Relaxed crystal structures

CrNb2Se4 (C2/m), relaxed in PBE:
{"group": "C2/m", "cell": {"a": 13.686, "b": 3.511, "c": 6.384, "beta": 115.58}, "sites": [["Cr", "2a", 0, 0, 0], ["Nb", "4i", 0.2568, 0, 0.3217], ["Se", "4i", 0.1001, 0, 0.4456], ["Se", "4i", 0.3642, 0, 0.0232]]}

KCrSe2 (R-3m), relaxed in PBE:
{"group": "R-3m", "cell": {"a": 3.858, "c": 22.224}, "sites": [["K", "3a", 0, 0, 0], ["Cr", "3b", 0, 0, 0.5], ["Se", "6c", 0, 0, 0.226]]}

LiCrSe2 (P-3m1), relaxed in PBE:
{"group": "P-3m1", "cell": {"a": 3.704, "c": 6.238}, "sites": [["Cr", "1a", 0, 0, 0], ["Li", "1b", 0, 0, 0.5], ["Se", "2d", "1/3", "2/3", 0.2239]]}

K2CrSe2 (Immm), relaxed in PBE:
{"group": "Immm", "cell": {"a": 9.848, "b": 7.675, "c": 3.824}, "sites": [["Cr", "2a", 0, 0, 0], ["Se", "4h", 0, 0.2214, 0.5], ["K", "4f", 0.1854, 0.5, 0]]}

KCr3Se3 (P63/m), relaxed in PBE:
{"group": "P6_3/m", "cell": {"a": 9.112, "c": 4.17}, "sites": [["K", "2d", "2/3", "1/3", 0.25], ["Cr", "6h", 0.1647, 0.1386, 0.25], ["Se", "6h", 0.0536, 0.3389, 0.25]]}

BaCrSe2 (Cmcm), relaxed in PBE:
{"group": "Cmcm", "cell": {"a": 7.332, "b": 11.405, "c": 5.496}, "sites": [["Cr", "4a", 0, 0, 0], ["Ba", "4c", 0, 0.3521, 0.25], ["Se", "8g", 0.2378, 0.1048, 0.25]]}

Na2CrSe2 (Cmcm), relaxed in PBE:
{"group": "Cmcm", "cell": {"a": 14.065, "b": 5.926, "c": 5.828}, "sites": [["Cr", "4a", 0, 0, 0], ["Na", "8g", 0.1635, 0.6807, 0.25], ["Se", "8g", 0.1249, 0.1843, 0.25]]}

Ba2Cr2Se3S (Pm), relaxed in PBE:
{"group": "Pm", "cell": {"a": 6.708, "b": 5.44, "c": 6.73, "beta": 114.64}, "sites": [["Cr", "2c", 0, 0.2464, 0], ["Ba", "1a", 0.6523, 0, 0.3467], ["Ba", "1b", 0.3427, 0.5, 0.63], ["S", "1a", 0.1276, 0, 0.3223], ["Se", "1a", 0.6502, 0, 0.8594], ["Se", "1b", 0.3445, 0.5, 0.127], ["Se", "1b", 0.8654, 0.5, 0.6543]]}

K2CrSe2 (Cmcm), relaxed in PBE:
{"group": "Cmcm", "cell": {"a": 14.925, "b": 6.637, "c": 6.161}, "sites": [["Cr", "4a", 0, 0, 0], ["K", "8g", 0.1583, 0.6669, 0.25], ["Se", "8g", 0.1166, 0.1573, 0.25]]}

Cs2CrSe2 (Cmcm), relaxed in PBE:
{"group": "Cmcm", "cell": {"a": 15.834, "b": 7.355, "c": 6.406}, "sites": [["Cr", "4a", 0, 0, 0], ["Cs", "8g", 0.156, 0.6654, 0.25], ["Se", "8g", 0.109, 0.1364, 0.25]]}

Cs2CrSe2 (Ibam), relaxed in PBE:
{"group": "Ibam", "cell": {"a": 7.456, "b": 14.896, "c": 6.686}, "sites": [["Cr", "4a", 0, 0, 0.25], ["Cs", "8j", 0.1648, 0.3544, 0], ["Se", "8j", 0.1486, 0.1035, 0]]}

K4ZnCrSe4 (Cmme), relaxed in PBE:
{"group": "Cmme", "cell": {"a": 28.343, "b": 6.349, "c": 6.807}, "sites": [["Cr", "4c", 0, 0, 0], ["Zn", "4b", 0.25, 0, 0.5], ["K", "8n", 0.0819, 0.25, 0.6722], ["K", "8n", 0.1801, 0.25, 0.1737], ["Se", "8n", 0.061, 0.25, 0.1519], ["Se", "8n", 0.1996, 0.25, 0.6925]]}

Rb4ZnCrSe4 (Cmme), relaxed in PBE:
{"group": "Cmme", "cell": {"a": 29.225, "b": 6.479, "c": 7.11}, "sites": [["Cr", "4c", 0, 0, 0], ["Zn", "4b", 0.25, 0, 0.5], ["Rb", "8n", 0.0812, 0.25, 0.6695], ["Rb", "8n", 0.18, 0.25, 0.1709], ["Se", "8n", 0.059, 0.25, 0.1419], ["Se", "8n", 0.2015, 0.25, 0.6834]]}
